Relaxed structures: amorphous SiO2/HfO2 with an oxide layer of 50% In and 50% W

Each slab has the added oxide between SiO2 below and HfO2 above. Learned potentials melted, quenched and relaxed it. DFT then relaxed only its middle, for up to 12 steps.

A slab (Hf24In4O114Si24W4), relaxed in r2SCAN:
170
Lattice="10.5 0 0 0 10.5 0 0 0 30" pbc="T T F"
O 8.882 0.385 5.027
O 0.942 1.291 5.12
O 0.524 9.231 5.249
O 6.196 0.616 5.339
O 3.593 0.827 5.254
O 0.556 6.672 5.481
Si 10.387 0.167 5.607
O 7.774 2.646 5.82
O 2.601 3.229 5.762
Si 7.65 1.052 5.872
Si 2.325 1.642 5.863
O 9.667 4.363 5.978
O 2.803 8.039 5.986
Si 1.197 8.036 6.102
Si 4.857 0.524 6.237
O 7.023 5.058 6.242
O 5.389 7.23 6.169
Si 0.125 5.529 6.547
Si 8.195 3.984 6.599
O 4.294 5.002 6.573
Si 5.708 5.776 6.83
Si 4.173 8.086 6.846
O 4.696 9.592 6.939
Si 2.924 4.26 6.977
O 10.269 0.291 7.217
O 1.544 5.079 7.207
O 7.701 0.554 7.424
O 2.305 1.253 7.466
O 4.858 1.587 7.495
O 9.619 6.216 7.641
O 0.794 8.129 7.699
O 8.791 8.791 8.121
Si 8.999 10.402 8.127
O 8.339 3.732 8.195
O 3.883 7.493 8.34
Si 3.509 1.893 8.373
O 3.242 3.494 8.382
O 5.988 5.991 8.418
Si 9.894 7.629 8.378
Si 5.081 7.028 9.369
O 9.14 0.454 9.617
O 3.86 1.079 9.718
Si 7.825 3.881 9.718
O 6.039 8.268 9.823
O 10.068 7.254 9.928
O 6.245 3.804 9.979
O 6.574 1.23 10.39
O 0.295 4.622 10.425
O 8.287 5.302 10.374
O 8.554 2.68 10.663
Si 9.795 5.831 10.681
O 4.338 6.475 10.745
Si 8.149 0.912 10.827
Si 5.032 0.983 10.821
O 1.947 2.39 11.192
Si 6.316 8.967 11.285
O 7.72 9.84 11.483
O 5.067 10.025 11.525
In 0.025 2.938 11.575
O 4.57 2.225 11.822
In 5.914 4.08 11.925
O 3.542 4.495 12.099
Si 3.503 6.173 12.133
O 9.28 0.974 12.171
Si 3.073 2.876 12.185
O 9.898 6.275 12.244
O 2.008 6.84 12.199
O 6.425 7.79 12.318
O 0.065 8.82 12.536
Si 0.547 7.255 12.806
O 6.741 2.514 13.295
O 6.712 5.197 13.325
W 9.335 10.016 13.39
O 4.258 6.567 13.519
O 0.382 3.215 13.598
O 2.826 2.493 13.714
Hf 6.671 6.996 14.086
O 8.622 8.227 14.08
O 0.454 7.034 14.427
O 0.003 0.117 14.457
O 7.894 0.071 14.539
W 6.171 2.667 14.948
O 5.905 8.78 14.867
O 4.79 3.704 15.05
W 1.502 3.024 15.05
Si 9.546 7.383 15.168
O 2.187 4.638 15.432
O 5.727 0.968 15.494
In 3.833 5.871 15.453
O 8.464 6.214 15.467
Si 6.627 10.039 15.479
O 5.831 6.127 15.868
O 7.433 3.461 15.99
O 2.368 1.718 16.062
O 0.046 3.02 16.13
O 2.8 7.566 16.434
O 9.856 8.277 16.452
O 6.969 9.784 17.045
Hf 7.358 5.551 17.098
In 8.97 2.524 17.25
O 1.799 9.794 17.616
Hf 2.859 1.115 17.933
O 9.678 0.702 18.045
O 4.778 7.489 18.03
Hf 10.362 9.354 17.967
O 7.683 7.205 18.097
W 2.894 8.133 18.098
O 4.622 1.915 18.169
O 8.731 4.408 18.256
O 7.33 1.875 18.378
O 5.887 4.764 18.384
O 4.029 9.731 18.372
O 1.67 2.545 18.526
O 2.807 6.069 18.597
Hf 5.933 9.145 18.625
O 1.131 7.902 18.916
Hf 5.66 2.982 19.357
Hf 4.813 6.132 19.572
O 9.222 9.272 19.65
Hf 8.395 0.867 19.817
Hf 8.276 7.479 20.01
O 9.915 6.326 20.135
O 6.173 7.751 20.141
O 9.857 2.306 20.244
O 4.044 4.297 20.159
Hf 9.156 4.343 20.24
Hf 1.53 6.273 20.192
O 6.762 10.229 20.163
O 2.738 0.926 20.287
O 3.314 7.658 20.259
Hf 1.349 2.445 20.397
O 0.842 4.396 20.453
O 7.341 2.752 20.578
O 7.403 5.632 20.569
O 4.963 2.46 21.502
O 4.882 6.069 21.728
O 4.881 9.591 21.729
Hf 3.774 0.712 22.111
O 8.364 0.718 22.061
O 2.37 6.062 22.134
O 8.272 7.846 22.085
O 2.469 2.666 22.217
Hf 4.007 4.238 22.246
O 8.471 4.237 22.176
Hf 3.925 7.921 22.263
O 2.473 9.519 22.3
Hf 6.839 2.555 22.512
Hf 6.838 6.058 22.512
Hf 6.839 9.556 22.515
O 5.949 0.805 23.137
O 5.95 4.306 23.13
O 5.948 7.805 23.139
O 10.424 2.546 23.169
O 10.423 6.051 23.171
O 10.422 9.55 23.18
Hf 9.36 0.803 23.885
Hf 9.362 4.304 23.872
Hf 9.361 7.804 23.881
O 3.001 0.802 24.058
Hf 1.674 2.551 24.105
O 3.003 4.306 24.057
Hf 1.675 6.052 24.107
O 3.005 7.804 24.068
Hf 1.675 9.549 24.11
O 8.146 2.553 24.231
O 8.144 6.048 24.227
O 8.144 9.55 24.238
O 0.635 4.299 24.945
O 0.635 0.804 24.954
O 0.634 7.798 24.952

A slab (Hf24In4O114Si24W4), relaxed in r2SCAN:
170
Lattice="10.5 0 0 0 10.5 0 0 0 30" pbc="T T F"
O 8.595 2.858 5.225
O 0.786 3.398 5.401
O 10.207 0.818 5.489
O 5.875 2.416 5.546
O 2.65 5.409 5.564
O 3.262 2.797 5.7
Si 10.053 2.413 5.827
O 3.583 8.041 5.773
O 1.741 9.798 5.765
O 4.184 0.282 5.985
Si 7.246 3.088 6.126
Si 2.167 3.931 6.104
Si 4.482 1.883 6.23
O 9.866 8.601 6.183
O 5.073 6.066 6.337
Si 0.245 10.005 6.299
O 7.181 4.684 6.409
Si 3.532 6.531 6.377
O 7.477 7.368 6.375
Si 3.209 9.513 6.361
Si 6.567 6.095 6.912
Si 8.673 8.107 7.207
O 10.048 2.59 7.437
O 7.49 2.323 7.535
O 2.063 4.099 7.739
O 4.572 2.184 7.82
O 2.935 6.519 7.898
O 0.291 10.341 7.89
O 3.147 9.309 7.963
O 8.343 9.506 8.002
Si 8.811 2.454 8.457
O 6.499 6.269 8.533
O 8.938 7.068 8.476
Si 2.335 5.307 8.81
Si 9.527 10.202 8.899
O 5.101 0.038 9.236
Si 4.043 9.336 9.249
Si 4.839 1.628 9.305
O 8.932 1.124 9.356
O 4.866 8.005 9.375
O 8.815 3.636 9.507
O 0.934 5.628 9.599
Si 6.037 7.072 9.908
O 3.292 4.772 10.006
O 6.121 2.191 10.121
Si 8.739 6.999 10.123
O 10.245 9.677 10.219
O 3.526 1.826 10.279
O 7.385 7.896 10.321
O 2.906 9.503 10.372
O 8.298 5.611 10.828
Si 8.674 4.078 11.037
In 1.578 4.419 11.119
O 9.885 7.452 11.202
O 5.414 6.495 11.322
Si 10.272 8.95 11.639
Si 6.447 2.12 11.722
O 10.123 3.834 11.8
Si 3.469 1.947 11.891
O 7.537 3.317 11.915
Si 2.787 9.377 11.932
O 7.096 0.726 12.26
O 1.255 9.024 12.348
O 4.966 2.297 12.431
O 2.279 2.938 12.364
O 3.842 8.355 12.536
O 3.057 0.421 12.557
O 9.229 9.653 12.622
Si 5.046 7.22 12.753
Si 8.216 0.193 13.335
O 6.332 7.902 13.384
In 0.043 2.879 13.629
O 4.348 6.208 13.834
O 8.989 1.527 13.894
O 1.151 1.433 14.413
O 7.782 9.998 14.75
Hf 2.638 0.386 14.776
O 10.301 4.509 14.798
O 4.688 10.464 14.773
O 6.519 1.88 14.981
In 7.153 7.981 15.214
O 8.526 6.388 15.301
Si 4.159 6.275 15.458
O 3.517 1.864 15.766
O 3.376 4.949 15.924
W 5.346 1.125 16.033
In 8.445 1.329 15.99
O 3.349 7.62 15.954
O 5.609 6.363 16.208
W 9.299 5.07 16.262
O 8.797 3.308 16.545
O 1.938 10.061 16.472
O 10.045 0.295 16.874
O 5.229 2.824 17.055
Hf 3.244 3.507 17.238
O 0.201 5.692 17.214
O 6.984 8.373 17.204
O 1.429 2.42 17.281
O 4.719 10.157 17.297
O 6.859 0.866 17.382
Hf 3.22 8.79 17.527
O 8.002 5.478 17.714
W 0.988 0.798 17.823
Hf 6.323 6.327 18.161
O 2.503 4.736 18.677
Hf 6.245 9.512 18.654
O 4.667 7.989 18.777
O 2.386 0.086 18.901
O 5.372 4.693 18.933
O 2.167 7.807 18.937
O 3.741 2.57 19.02
Hf 5.82 2.638 19
Hf 1.037 6.148 19.073
O 10.48 1.133 19.282
O 5.456 0.74 19.626
O 9.988 7.305 19.619
O 6.91 7.669 19.644
O 10.179 4.595 19.723
O 7.695 3.061 19.823
O 7.874 9.97 19.904
Hf 3.606 1.039 20.566
Hf 3.384 4.187 20.569
Hf 3.568 7.583 20.629
Hf 8.581 7.99 20.638
Hf 9.171 0.7 20.692
W 8.813 4.172 20.707
O 2.087 6.005 20.846
O 8.191 5.832 20.972
O 2.335 2.574 21.062
O 4.961 2.726 21.125
O 4.17 9.502 21.099
O 4.69 6.07 21.16
O 10.037 9.552 21.221
O 9.762 2.619 21.294
O 3.607 0.809 22.797
O 8.857 0.815 22.791
O 3.603 4.313 22.794
O 8.852 4.314 22.792
O 3.606 7.813 22.797
O 8.855 7.806 22.794
O 0.883 0.808 22.993
O 6.135 0.809 22.983
O 0.881 4.309 22.997
O 6.13 4.309 22.985
O 0.883 7.803 22.995
O 6.132 7.81 22.985
Hf 5.017 2.558 23.275
Hf 10.268 2.558 23.278
Hf 5.016 6.059 23.274
Hf 10.266 6.056 23.284
Hf 5.016 9.559 23.279
Hf 10.27 9.556 23.278
Hf 2.354 0.806 24.382
Hf 7.604 0.809 24.374
Hf 2.355 4.307 24.383
Hf 7.601 4.308 24.376
Hf 2.354 7.805 24.384
Hf 7.601 7.808 24.376
O 3.647 2.558 24.748
O 8.895 2.561 24.747
O 8.896 9.562 24.745
O 1.206 2.557 24.809
O 6.454 2.559 24.802
O 1.207 6.056 24.815
O 3.65 6.059 24.751
O 6.455 6.059 24.8
O 8.896 6.058 24.756
O 1.205 9.555 24.807
O 3.648 9.561 24.754
O 6.455 9.559 24.802

A slab (Hf24In4O114Si24W4), relaxed in r2SCAN:
170
Lattice="10.5 0 0 0 10.5 0 0 0 30" pbc="T T F"
O 2.804 2.815 5.345
O 8.186 3.61 5.326
O 5.684 2.677 5.492
O 4.209 0.537 5.556
O 9.304 6.249 5.582
O 7.726 0.898 5.71
O 0.268 4.088 5.666
O 0.856 7.983 5.767
Si 4.201 2.12 5.918
Si 7.235 2.443 6
Si 9.264 4.665 5.999
O 8.827 8.846 6.009
O 6.186 9.282 5.988
O 3.549 8.567 6.075
Si 1.425 3.113 6.236
Si 9.853 7.605 6.319
Si 4.667 9.713 6.376
Si 7.643 9.903 6.402
O 0.707 1.694 6.63
Si 2.077 8.446 6.751
O 1.689 9.894 7.356
O 4.124 2.274 7.524
O 7.365 2.613 7.623
O 1.978 3.761 7.622
O 8.797 4.752 7.554
Si 0.971 0.713 7.913
O 10.065 7.369 7.945
O 2.145 7.383 7.984
O 4.688 10.034 7.965
O 7.71 10.076 8.012
Si 2.926 2.761 8.491
Si 7.881 3.848 8.54
O 10.11 0.345 8.676
O 1.993 1.491 8.92
Si 0.854 7.152 8.948
O 6.652 4.691 9.182
Si 8.708 10.238 9.285
Si 4.567 10.214 9.541
O 8.818 3.341 9.748
O 3.457 3.605 9.726
O 0.783 5.777 9.787
O 3.042 9.805 9.902
O 8.975 8.884 10.105
O 4.778 1.191 10.178
O 1.083 8.229 10.159
O 8.001 0.752 10.349
O 5.558 9.279 10.398
O 6.234 6.907 10.589
Si 6.449 5.327 10.669
Si 2.469 8.716 10.898
O 3.651 7.671 11.237
Si 8.877 3.757 11.318
Si 3.693 4.031 11.258
O 5.101 4.799 11.369
Si 0.9 5.376 11.388
Si 5.299 7.985 11.352
O 7.798 4.968 11.515
O 10.39 4.155 11.67
O 2.423 4.926 11.697
Si 4.732 1.341 11.812
In 9.966 8.518 11.793
Si 7.821 1.078 11.917
O 8.496 2.499 12.235
O 3.946 2.707 12.162
O 1.697 9.293 12.236
O 6.259 1.198 12.348
O 0.294 6.628 12.263
O 3.856 0.17 12.498
O 8.678 10.465 12.784
O 5.714 8.155 12.868
Si 2.549 10.23 13.368
O 8.957 8.141 13.604
O 1.516 0.868 13.787
Si 8.602 9.635 14.238
O 1.392 5.136 14.284
In 9.928 6.27 14.267
O 3.035 9.358 14.603
O 8.763 4.734 14.675
In 4.919 8.303 14.715
O 7.21 10.044 14.917
O 3.448 6.79 15.113
O 9.789 9.923 15.285
O 0.749 7.347 15.633
Hf 0.825 0.779 15.654
W 2.031 5.955 15.737
O 7.689 2.089 15.856
O 3.215 4.121 15.945
O 10.319 2.298 16.089
O 5.117 9.939 16.057
O 5.901 7.211 16.178
W 6.468 0.832 16.271
Hf 9.012 3.754 16.337
O 5.126 2.03 16.426
O 2.695 1.348 16.504
O 0.255 4.946 16.57
O 8.451 7.535 16.584
O 1.254 9.748 16.91
In 3.338 9.845 17.072
W 3.443 2.923 17.191
O 7.351 4.981 17.185
Hf 10.175 8.495 17.189
W 7.031 6.694 17.477
O 2.428 5.924 17.616
O 6.873 0.436 17.932
O 1.997 3.218 18.23
O 9.455 9.922 18.344
O 4.61 3.525 18.479
O 9.453 3.778 18.502
Hf 0.743 4.823 18.486
O 0.06 6.997 18.493
O 3.097 8.499 18.555
O 5.467 6.835 18.776
O 4.28 0.212 18.901
O 7.887 7.098 19.107
Hf 3.331 6.842 19.678
O 1.327 0.344 19.819
Hf 6.02 0.471 19.873
O 6.935 2.333 19.876
Hf 9.952 0.036 20.109
O 1.739 5.649 20.078
Hf 2.93 9.852 20.25
Hf 8.522 3.615 20.309
Hf 5.335 3.631 20.355
O 6.835 9.254 20.351
O 6.933 4.886 20.462
Hf 0.216 7.031 20.492
Hf 6.44 7.284 20.516
O 1.865 8.165 20.581
O 9.482 1.842 20.826
O 9.744 5.222 20.828
O 4.443 5.413 20.819
O 4.464 8.381 20.846
O 4.673 1.721 20.909
O 9.728 8.725 20.917
O 2.995 3.472 22.506
O 8.246 3.48 22.509
O 3.001 6.978 22.505
O 8.248 6.977 22.511
O 2.999 10.484 22.51
O 8.25 10.477 22.51
O 0.274 3.478 22.706
O 5.524 3.475 22.703
O 0.276 6.976 22.7
O 5.526 6.978 22.707
O 0.276 10.477 22.708
O 5.528 10.478 22.701
Hf 4.409 1.726 22.994
Hf 9.662 1.727 22.994
Hf 4.413 5.226 22.989
Hf 9.66 5.227 22.994
Hf 4.414 8.729 22.991
Hf 9.662 8.726 22.994
Hf 1.747 3.476 24.093
Hf 6.995 3.476 24.094
Hf 1.748 6.975 24.089
Hf 6.999 6.976 24.097
Hf 1.748 10.477 24.095
Hf 6.997 10.477 24.093
O 0.599 1.728 24.521
O 3.041 1.728 24.469
O 5.848 1.726 24.52
O 8.289 1.729 24.465
O 0.601 5.229 24.519
O 3.042 5.226 24.459
O 5.85 5.227 24.518
O 8.291 5.229 24.469
O 0.601 8.724 24.52
O 3.042 8.729 24.461
O 5.851 8.73 24.522
O 8.292 8.727 24.467

A slab (Hf24In4O114Si24W4), relaxed in r2SCAN:
170
Lattice="10.5 0 0 0 10.5 0 0 0 30" pbc="T T F"
O 7.322 1.73 5.282
O 6.641 9.567 5.362
O 9.236 10.458 5.391
O 7.495 7.1 5.548
O 0.609 8.67 5.507
O 7.77 4.581 5.6
Si 7.697 0.242 5.835
O 1.306 0.767 5.751
O 10.034 6.24 5.814
O 4.83 7.526 5.95
O 2.22 6.694 6.008
Si 0.179 10.134 6.045
Si 6.352 8.117 6.094
O 3.028 2.708 6.221
Si 7.357 3.101 6.189
Si 8.454 5.959 6.19
O 4.219 4.967 6.31
Si 0.727 7.261 6.308
Si 3.73 6.478 6.574
O 5.844 3.1 6.806
Si 1.938 1.7 6.923
Si 4.263 3.494 6.977
O 8.655 2.882 7.117
O 7.672 0.173 7.469
O 0.671 2.4 7.724
O 6.643 8.289 7.677
O 0.143 10.117 7.676
O 8.443 6.073 7.823
O 0.541 7.594 7.908
O 2.887 0.908 8.009
O 3.634 6.554 8.172
Si 9.725 2.888 8.305
Si 7.491 9.409 8.478
O 3.903 3.24 8.569
Si 0.024 8.908 8.756
O 10.012 4.357 8.94
O 8.923 8.825 9.011
Si 9.252 5.745 9.236
Si 3.517 1.803 9.254
O 8.88 2.091 9.498
Si 3.865 6.707 9.745
O 6.675 9.649 9.81
O 4.769 1.015 9.894
O 4.565 8.119 10.018
O 4.971 5.58 10.144
O 10.358 6.593 10.082
O 0.957 8.925 10.057
O 6.707 3.471 10.37
O 8.083 5.757 10.366
O 2.635 2.281 10.528
O 2.464 6.715 10.587
Si 7.892 2.363 10.796
Si 1.028 7.451 10.804
Si 5.808 8.733 10.809
Si 5.66 4.476 11.079
Si 5.312 0.782 11.431
O 6.892 1.179 11.391
O 6.723 7.654 11.533
Si 7.628 6.377 11.779
O 4.457 3.851 11.939
O 5.256 9.745 11.913
Si 3.263 2.676 11.999
O 8.821 2.565 12.067
O 6.578 5.196 12.314
O 0.62 7.757 12.332
O 4.265 1.469 12.444
O 8.766 6.787 12.852
O 2.126 3.108 12.956
O 9.204 9.626 13
Si 9.775 8.159 13.191
Hf 8.618 1.167 13.612
O 6.896 2.146 14.124
In 6.221 3.973 14.208
O 10.1 1.911 14.473
O 0.123 4.93 14.602
O 10.07 7.647 14.729
In 1.279 2.995 14.773
O 8.001 4.725 15.012
O 5.016 5.531 15.039
W 9.318 5.931 15.188
O 8.041 0.108 15.408
O 7.439 7.132 15.351
O 2.025 1.06 15.713
O 2.888 3.923 15.709
O 2.449 6.57 15.902
Si 3.523 5.347 15.953
W 6.116 6.685 16.476
O 5.562 0.957 16.613
W 7.228 0.658 16.895
O 9.755 6.008 16.937
O 5.426 8.227 16.905
O 0.244 9.476 16.862
W 1.171 0.542 17.141
Hf 1.45 7.755 17.169
O 0.04 1.907 17.285
O 4.416 5.625 17.313
O 2.698 9.268 17.331
O 7.954 2.18 17.549
O 7.113 6.03 17.757
O 7.475 9.98 18.292
O 2.186 0.903 18.67
O 2.563 7.103 18.773
O 0.113 7.548 18.865
Hf 3.921 9.038 18.924
O 0.078 4.004 18.979
Hf 9.338 5.704 19.033
Hf 9.332 2.366 19.122
O 5.273 3.793 19.143
O 2.738 3.972 19.061
O 4.863 0.318 19.161
O 10.173 0.394 19.264
In 3.857 2.183 19.294
O 5.053 7.407 19.292
Hf 4.041 5.528 19.39
In 9.131 9.074 19.472
O 8.188 4.213 19.668
O 8.193 7.09 19.885
O 7.648 1.84 20.265
O 2.453 9.24 20.321
Hf 6.344 0.333 20.61
Hf 1.228 0.459 20.621
Hf 6.537 3.654 20.623
Hf 1.386 3.931 20.587
Hf 1.371 7.397 20.59
Hf 6.452 7.559 20.712
O 2.418 2.107 20.893
O 2.601 5.716 20.909
O 10.484 5.747 20.909
O 7.615 9.316 20.875
O 10.407 2.268 21.008
O 5.531 5.585 21.019
O 5.24 2.092 21.149
O 0.059 9.069 21.138
O 5.122 9.137 21.12
O 6.375 0.396 22.741
O 1.125 3.893 22.748
O 6.373 3.898 22.741
O 1.127 7.399 22.747
O 6.375 7.395 22.739
O 1.126 0.395 22.752
O 3.848 0.399 22.934
O 9.1 0.396 22.941
O 3.844 3.896 22.933
O 9.099 3.898 22.941
O 3.849 7.397 22.941
O 9.097 7.399 22.936
Hf 4.964 2.148 23.221
Hf 10.216 2.147 23.233
Hf 4.961 5.646 23.223
Hf 10.212 5.65 23.227
Hf 4.964 9.148 23.221
Hf 10.216 9.147 23.232
Hf 2.382 0.396 24.332
Hf 7.628 0.395 24.327
Hf 2.378 3.895 24.331
Hf 7.625 3.896 24.327
Hf 2.378 7.396 24.332
Hf 7.625 7.396 24.326
O 1.083 2.148 24.709
O 6.332 2.149 24.694
O 6.327 5.647 24.698
O 1.08 5.651 24.699
O 1.086 9.146 24.707
O 6.332 9.148 24.695
O 3.527 2.147 24.75
O 8.773 2.146 24.754
O 3.522 5.643 24.752
O 8.77 5.649 24.75
O 3.528 9.15 24.75
O 8.774 9.144 24.754

A slab (Hf24In4O114Si24W4), relaxed in r2SCAN:
170
Lattice="10.5 0 0 0 10.5 0 0 0 30" pbc="T T F"
O 2.17 0.05 5.331
O 9.89 1.242 5.29
O 4.675 0.869 5.356
O 7.197 1.579 5.533
O 4.207 8.718 5.692
O 5.341 3.475 5.811
Si 0.76 0.581 5.983
Si 3.661 10.243 5.96
Si 5.706 1.906 6.076
O 4.379 6.017 6.07
O 2.787 3.875 6.172
Si 8.631 1.666 6.283
Si 4.265 4.461 6.525
Si 4.683 7.5 6.683
O 0.191 9.733 6.69
O 0.354 4.46 6.841
O 1.183 1.843 6.908
O 8.65 3.185 6.872
O 6.298 7.531 6.944
Si 1.56 3.396 7.12
O 8.454 5.859 7.247
O 8.646 0.603 7.526
Si 9.352 4.511 7.476
O 3.704 10.429 7.586
O 5.608 1.663 7.693
Si 7.62 7.162 7.831
O 8.622 8.437 7.828
Si 9.533 9.768 7.832
O 3.813 7.754 8.038
O 4.452 4.374 8.149
Si 4.726 0.668 8.616
O 2.054 3.38 8.665
O 1.431 8.296 8.98
O 9.582 4.357 9.072
O 2.502 5.855 9.15
Si 3.19 4.408 9.196
Si 2.791 7.44 9.2
O 7.266 6.94 9.438
O 10.024 9.896 9.381
O 5.748 10.26 9.509
O 3.77 1.439 9.669
Si 0.806 9.258 10.131
O 1.675 0.049 10.583
Si 9.637 4.875 10.565
O 3.402 7.951 10.564
O 3.609 4.109 10.721
O 0.224 6.049 10.656
Si 3.05 0.738 10.942
Si 6.989 6.713 11.085
Si 5.607 9.797 11.061
O 8.233 5.425 11.217
O 6.085 8.292 11.3
O 10.114 3.679 11.536
O 5.726 5.762 11.458
O 0.598 8.411 11.503
O 4.117 10.2 11.55
O 7.998 2.197 11.924
O 5.346 2.531 11.894
Si 0.816 6.846 11.935
O 2.788 1.951 12.029
Si 3.877 3.209 12.021
In 4.107 6.758 12.026
O 6.491 0.127 12.22
O 2.219 6.276 12.445
Si 6.593 1.736 12.519
Si 9.429 2.648 12.591
O 7.604 7.144 12.707
O 10.395 1.391 12.76
O 10.385 6.502 13.23
O 3.659 4.041 13.377
In 8.563 5.444 13.479
O 4.551 8.188 13.716
In 6.616 8.501 13.816
O 9.059 3.495 13.929
In 1.415 1.005 13.955
O 3.153 0.02 14.121
O 6.521 2.095 14.136
O 9.846 8.941 14.162
O 1.943 8.215 14.366
O 6.717 4.835 14.479
Si 3.331 8.985 14.529
O 7.463 10.045 14.906
Hf 0.378 7.243 15.088
Hf 2.998 4.429 15.206
O 10.147 0.802 15.378
O 2.135 2.451 15.378
O 9.108 6.139 15.436
W 6.524 3.392 15.456
W 9.159 9.853 15.517
O 1.289 5.407 15.571
O 4.842 3.375 15.891
O 4.005 5.993 15.852
O 3.792 8.851 16.11
O 6.647 7.584 16.152
O 9.588 8.332 16.561
O 1.824 0.246 16.739
O 7.438 2.177 16.652
Hf 4.863 7.318 16.923
O 7.032 4.765 17.026
O 1.528 7.465 16.997
Hf 8.267 6.644 17.112
W 2.048 2.011 17.229
O 2.507 3.939 17.324
O 8.677 10.492 17.502
Hf 1.327 5.592 17.712
Hf 2.262 9.095 17.824
O 0.426 2.269 17.978
O 5.882 0.213 18.134
W 7.482 1.136 18.18
O 3.478 1.55 18.203
O 9.903 5.649 18.193
Si 6.319 4.529 18.534
O 5.202 5.816 18.472
O 4.116 8.497 18.603
O 5.731 3.038 18.736
O 0.723 9.392 18.928
O 8.331 7.63 18.955
O 8.471 2.155 19.267
O 2.38 6.177 19.273
O 7.428 5.031 19.592
O 7.558 10.173 19.841
Hf 5.637 9.605 19.872
Hf 0.052 2.467 20.017
O 2.05 2.72 19.999
Hf 9.495 9.341 19.963
Hf 4.004 2.507 20.068
Hf 9.087 5.992 20.157
Hf 4.074 6.201 20.213
O 4.891 0.757 20.641
O 10.228 4.35 20.633
O 10.297 0.638 20.686
O 4.644 4.346 20.665
O 10.176 7.645 20.732
O 5.285 7.747 20.709
O 3.742 2.501 22.324
O 8.993 2.494 22.32
O 3.735 6.01 22.328
O 8.986 6.004 22.321
O 3.733 9.508 22.325
O 8.983 9.505 22.319
O 1.02 2.502 22.512
O 6.269 2.503 22.512
O 1.013 6.004 22.519
O 6.261 6.005 22.522
O 1.011 9.505 22.519
O 6.261 9.503 22.52
Hf 5.148 0.755 22.807
Hf 10.398 0.754 22.804
Hf 10.404 4.25 22.803
Hf 5.153 4.252 22.809
Hf 5.146 7.756 22.813
Hf 10.398 7.755 22.805
Hf 2.486 2.502 23.907
Hf 7.737 2.499 23.903
Hf 2.484 6.004 23.91
Hf 7.736 6.002 23.906
Hf 2.481 9.505 23.909
Hf 7.734 9.503 23.905
O 9.027 0.749 24.278
O 1.334 0.758 24.334
O 3.777 0.755 24.282
O 6.586 0.756 24.333
O 9.031 4.249 24.271
O 1.34 4.252 24.332
O 3.78 4.253 24.277
O 6.592 4.25 24.333
O 1.334 7.755 24.332
O 3.775 7.76 24.285
O 6.587 7.753 24.335
O 9.027 7.754 24.276
